Relaxed structures: Pm-3m BaZrO3(110) on P4mm PbTiO3(100)

2 cells of BaZrO3(110) on 3 of PbTiO3(100), with [001] along [001]; the film is strained by −1.5% and −1.5% in the plane and +1.1% along its normal. The learned potential PET-MAD placed the film on the substrate, for up to three pairs of terminations. DFT then relaxed up to 6 Å on each side of the interface, with the rest of the substrate held and the rest of the film rigid, and the same atoms of each slab alone.

The interface (14 Ba, 87 O, 15 Pb, 15 Ti and 14 Zr atoms), relaxed in r2SCAN+rVV10:
145
Lattice="0 4.1329 0 -11.686 0 0 0 0 53.76" pbc="T T F"
O -9.741 2.581 7.163
O -5.845 2.581 7.163
O -1.95 2.581 7.163
Pb -11.676 3.959 7.174
Pb -7.781 3.959 7.174
Pb -3.886 3.959 7.174
O -9.745 0.439 9.023
O -5.849 0.439 9.023
O -1.954 0.439 9.023
Ti -9.734 2.214 9.01
Ti -5.839 2.214 9.01
Ti -1.944 2.214 9.01
O -7.793 2.579 9.042
O -3.898 2.579 9.042
O -0.002 2.579 9.042
O -9.742 2.558 11.014
O -5.847 2.558 11.014
O -1.951 2.558 11.014
Pb -11.678 4.118 11.038
Pb -7.783 4.118 11.038
Pb -3.887 4.118 11.038
O -9.738 0.443 12.948
O -5.843 0.443 12.948
O -1.948 0.443 12.948
Ti -9.738 2.231 12.948
Ti -5.843 2.231 12.948
Ti -1.948 2.231 12.948
O -7.791 2.542 12.948
O -3.895 2.542 12.948
O 0 2.542 12.948
Pb -7.791 0.016 14.896
Pb -3.895 0.016 14.896
Pb 0 0.016 14.896
O -9.738 2.542 14.896
O -5.843 2.542 14.896
O -1.948 2.542 14.896
O -9.738 0.443 16.844
O -5.843 0.443 16.844
O -1.948 0.443 16.844
Ti -9.738 2.231 16.844
Ti -5.843 2.231 16.844
Ti -1.948 2.231 16.844
O -7.791 2.542 16.844
O -3.895 2.542 16.844
O 0 2.542 16.844
Pb -7.791 0.016 18.791
Pb -3.895 0.016 18.791
Pb 0 0.016 18.791
O -9.738 2.542 18.791
O -5.843 2.542 18.791
O -1.948 2.542 18.791
O -7.832 2.542 20.65
O -5.888 0.439 20.709
Ti -9.759 2.249 20.745
Ti -5.913 2.235 20.744
Ti -1.95 2.236 20.74
O -11.637 2.569 20.677
O -1.874 0.443 20.778
O -9.752 0.461 20.778
O -3.879 2.48 20.801
Pb -7.847 0.143 22.645
O -6.158 2.475 22.646
O -1.546 2.459 22.649
Pb -4.097 0.15 22.652
Pb -0.083 0.165 22.657
O -9.666 2.486 22.832
O -3.982 2.331 23.998
O -2.048 0.355 24.346
O -5.891 0.374 24.43
Ti -2.264 2.164 24.422
Ti -5.884 2.148 24.641
O -9.444 0.416 24.692
Ti -9.44 2.207 24.758
O -7.688 2.399 25.498
O -10.672 2.411 26.11
O -2.192 2.417 26.222
O -5.078 2.359 26.278
Ba -3.6 0.312 27.328
Ba -9.5 0.313 27.606
Zr -0.644 2.401 27.566
O -6.712 0.339 27.713
O -0.627 0.338 27.68
Zr -6.579 2.417 27.661
O -8.18 2.395 28.945
O -2.163 2.404 29.034
O -10.961 2.405 29.105
O -5.198 2.412 29.12
O -3.645 0.337 30.543
Ba -0.726 0.335 30.532
Zr -3.614 2.402 30.525
O -9.459 0.333 30.585
Ba -6.538 0.34 30.595
Zr -9.491 2.399 30.578
O -10.94 2.402 32.049
O -8.018 2.402 32.049
O -5.097 2.402 32.049
O -2.175 2.402 32.049
Ba -9.479 0.336 33.548
O -6.558 0.336 33.548
Ba -3.636 0.336 33.548
O -0.715 0.336 33.548
Zr -6.558 2.402 33.548
Zr -0.715 2.402 33.548
O -10.94 2.402 35.047
O -8.018 2.402 35.047
O -5.097 2.402 35.047
O -2.175 2.402 35.047
O -9.479 0.336 36.546
Ba -6.558 0.336 36.546
O -3.636 0.336 36.546
Ba -0.715 0.336 36.546
Zr -9.479 2.402 36.546
Zr -3.636 2.402 36.546
O -10.94 2.402 38.045
O -8.018 2.402 38.045
O -5.097 2.402 38.045
O -2.175 2.402 38.045
Ba -9.479 0.336 39.545
O -6.558 0.336 39.545
Ba -3.636 0.336 39.545
O -0.715 0.336 39.545
Zr -6.558 2.402 39.545
Zr -0.715 2.402 39.545
O -10.94 2.402 41.044
O -8.018 2.402 41.044
O -5.097 2.402 41.044
O -2.175 2.402 41.044
Ba -6.551 0.337 42.506
Ba -0.708 0.337 42.506
O -9.505 0.337 42.557
O -3.662 0.337 42.557
Zr -9.443 2.404 42.557
Zr -3.6 2.404 42.557
O -11.107 2.401 43.887
O -5.264 2.401 43.887
O -8.117 2.404 44.142
O -2.274 2.404 44.142
Zr -6.336 2.404 45.54
Zr -0.493 2.404 45.54
Ba -9.421 0.339 45.569
Ba -3.578 0.339 45.569
O -6.746 0.338 45.717
O -0.903 0.338 45.717
O -10.574 2.403 46.598
O -4.731 2.403 46.598

The strained slab of Pm-3m BaZrO3(110) alone (14 Ba, 42 O and 14 Zr atoms), relaxed in r2SCAN+rVV10:
70
Lattice="0 4.1329 0 -11.686 0 0 0 0 33.6" pbc="T T F"
O -10.593 2.406 6.753
O -4.75 2.406 6.753
O -6.753 0.339 7.639
O -0.91 0.339 7.638
Ba -9.428 0.339 7.762
Ba -3.585 0.339 7.762
Zr -6.349 2.406 7.815
Zr -0.506 2.405 7.815
O -8.119 2.405 9.204
O -2.276 2.405 9.204
O -11.109 2.405 9.467
O -5.266 2.405 9.467
O -9.499 0.339 10.797
Ba -6.555 0.339 10.84
O -3.656 0.339 10.797
Ba -0.713 0.339 10.84
Zr -9.447 2.405 10.79
Zr -3.604 2.405 10.79
O -10.94 2.405 12.304
O -8.019 2.405 12.304
O -5.097 2.405 12.304
O -2.176 2.405 12.304
Ba -9.479 0.338 13.803
O -6.558 0.338 13.803
Ba -3.636 0.338 13.803
O -0.715 0.338 13.803
Zr -6.558 2.405 13.803
Zr -0.715 2.405 13.803
O -10.94 2.405 15.302
O -8.019 2.405 15.302
O -5.097 2.405 15.302
O -2.176 2.405 15.302
O -9.479 0.338 16.801
Ba -6.558 0.338 16.801
O -3.636 0.338 16.801
Ba -0.715 0.338 16.801
Zr -9.479 2.405 16.801
Zr -3.636 2.405 16.801
O -10.94 2.405 18.3
O -8.019 2.405 18.3
O -5.097 2.405 18.3
O -2.176 2.405 18.3
Ba -9.479 0.338 19.799
O -6.558 0.338 19.799
Ba -3.636 0.338 19.799
O -0.715 0.338 19.799
Zr -6.558 2.405 19.799
Zr -0.715 2.405 19.799
O -10.94 2.405 21.299
O -8.019 2.405 21.299
O -5.097 2.405 21.299
O -2.176 2.405 21.299
O -9.505 0.34 22.812
Ba -6.551 0.339 22.761
O -3.662 0.34 22.812
Ba -0.708 0.339 22.761
Zr -9.443 2.406 22.812
Zr -3.6 2.406 22.812
O -11.107 2.403 24.141
O -5.264 2.403 24.141
O -8.118 2.406 24.397
O -2.275 2.406 24.397
Ba -9.421 0.342 25.823
Ba -3.578 0.342 25.823
Zr -6.336 2.407 25.795
Zr -0.493 2.407 25.795
O -6.747 0.341 25.972
O -0.904 0.341 25.972
O -10.575 2.406 26.853
O -4.732 2.406 26.853

The interface (14 Ba, 87 O, 15 Pb, 15 Ti and 14 Zr atoms), relaxed in r2SCAN+rVV10:
145
Lattice="0 4.1329 0 -11.686 0 0 0 0 53.76" pbc="T T F"
O -11.683 2.51 6.883
O -7.788 2.51 6.883
O -3.892 2.51 6.883
O -9.738 0.468 6.993
O -5.842 0.468 6.993
O -1.947 0.468 6.993
Ti -9.741 2.236 7.071
Ti -5.845 2.236 7.071
Ti -1.95 2.236 7.071
Pb -7.791 0.076 8.736
Pb -3.896 0.076 8.736
Pb 0 0.076 8.736
O -9.738 2.512 8.881
O -5.843 2.512 8.881
O -1.948 2.512 8.881
O -9.74 0.462 10.847
O -5.844 0.462 10.847
O -1.949 0.462 10.847
O -7.79 2.549 10.844
O -3.894 2.549 10.844
O 0.001 2.549 10.844
Ti -9.745 2.227 10.866
Ti -5.849 2.227 10.866
Ti -1.954 2.227 10.866
Pb -7.791 0.016 12.78
Pb -3.895 0.016 12.78
Pb 0 0.016 12.78
O -9.738 2.542 12.78
O -5.843 2.542 12.78
O -1.948 2.542 12.78
O -9.738 0.443 14.727
O -5.843 0.443 14.727
O -1.948 0.443 14.727
Ti -9.738 2.231 14.727
Ti -5.843 2.231 14.727
Ti -1.948 2.231 14.727
O -7.791 2.542 14.727
O -3.895 2.542 14.727
O 0 2.542 14.727
Pb -7.791 0.016 16.675
Pb -3.895 0.016 16.675
Pb 0 0.016 16.675
O -9.738 2.542 16.675
O -5.843 2.542 16.675
O -1.948 2.542 16.675
O -9.738 0.443 18.623
O -5.843 0.443 18.623
O -1.948 0.443 18.623
Ti -9.738 2.231 18.623
Ti -5.843 2.231 18.623
Ti -1.948 2.231 18.623
O -7.791 2.542 18.623
O -3.895 2.542 18.623
O 0 2.542 18.623
Pb -3.895 0.004 20.499
O -2.001 2.558 20.541
Pb -11.588 4.129 20.54
O -5.847 2.532 20.587
O -9.716 2.563 20.551
Pb -7.839 4.106 20.568
O -0.014 2.505 22.408
O -9.738 0.438 22.533
O -2.059 0.422 22.527
Ti -1.896 2.224 22.478
O -3.908 2.581 22.541
O -5.827 0.422 22.625
Ti -5.839 2.22 22.561
O -7.787 2.521 22.586
Ti -9.736 2.226 22.672
O -1.926 2.578 24.344
Pb -3.718 4.029 24.26
Pb -7.565 0 24.412
Pb -0.062 0.005 24.371
O -9.928 2.522 24.502
O -5.809 2.537 24.471
O -6.653 0.13 26.731
O -0.678 0.092 26.759
Ba -5.316 2.189 27.239
Ba -11.114 2.168 27.612
O -2.607 2.172 27.718
O -8.429 2.18 27.831
Zr -2.288 0.107 27.914
Zr -8.145 0.112 28.024
O -9.97 0.111 29.131
O -4.101 0.104 29.102
O -1.209 0.109 29.538
O -7.059 0.108 29.61
Zr -11.186 0.108 30.811
Zr -5.311 0.108 30.773
O -11.204 2.175 30.845
O -5.34 2.174 30.904
Ba -2.448 2.175 30.891
Ba -8.242 2.175 30.958
O -9.737 0.107 32.322
O -6.816 0.107 32.322
O -3.894 0.107 32.322
O -0.973 0.107 32.322
Zr -8.277 0.107 33.822
Zr -2.433 0.107 33.822
Ba -11.198 2.174 33.822
O -8.277 2.174 33.822
Ba -5.355 2.174 33.822
O -2.433 2.174 33.822
O -9.737 0.107 35.321
O -6.816 0.107 35.321
O -3.894 0.107 35.321
O -0.973 0.107 35.321
Zr -11.198 0.107 36.82
Zr -5.355 0.107 36.82
O -11.198 2.174 36.82
Ba -8.277 2.174 36.82
O -5.355 2.174 36.82
Ba -2.433 2.174 36.82
O -9.737 0.107 38.319
O -6.816 0.107 38.319
O -3.894 0.107 38.319
O -0.973 0.107 38.319
Zr -8.277 0.107 39.818
Zr -2.433 0.107 39.818
Ba -11.198 2.174 39.818
O -8.277 2.174 39.818
Ba -5.355 2.174 39.818
O -2.433 2.174 39.818
O -9.737 0.107 41.317
O -6.816 0.107 41.317
O -3.894 0.107 41.317
O -0.973 0.107 41.317
Zr -11.162 0.109 42.831
Zr -5.319 0.109 42.831
O -11.224 2.176 42.83
Ba -8.27 2.175 42.78
O -5.381 2.176 42.83
Ba -2.427 2.175 42.78
O -6.983 0.106 44.16
O -1.14 0.106 44.16
O -9.836 0.109 44.416
O -3.993 0.109 44.416
Zr -8.055 0.109 45.814
Zr -2.212 0.109 45.814
Ba -11.14 2.177 45.842
Ba -5.297 2.177 45.842
O -8.465 2.176 45.991
O -2.622 2.176 45.991
O -6.45 0.109 46.872
O -0.607 0.109 46.872
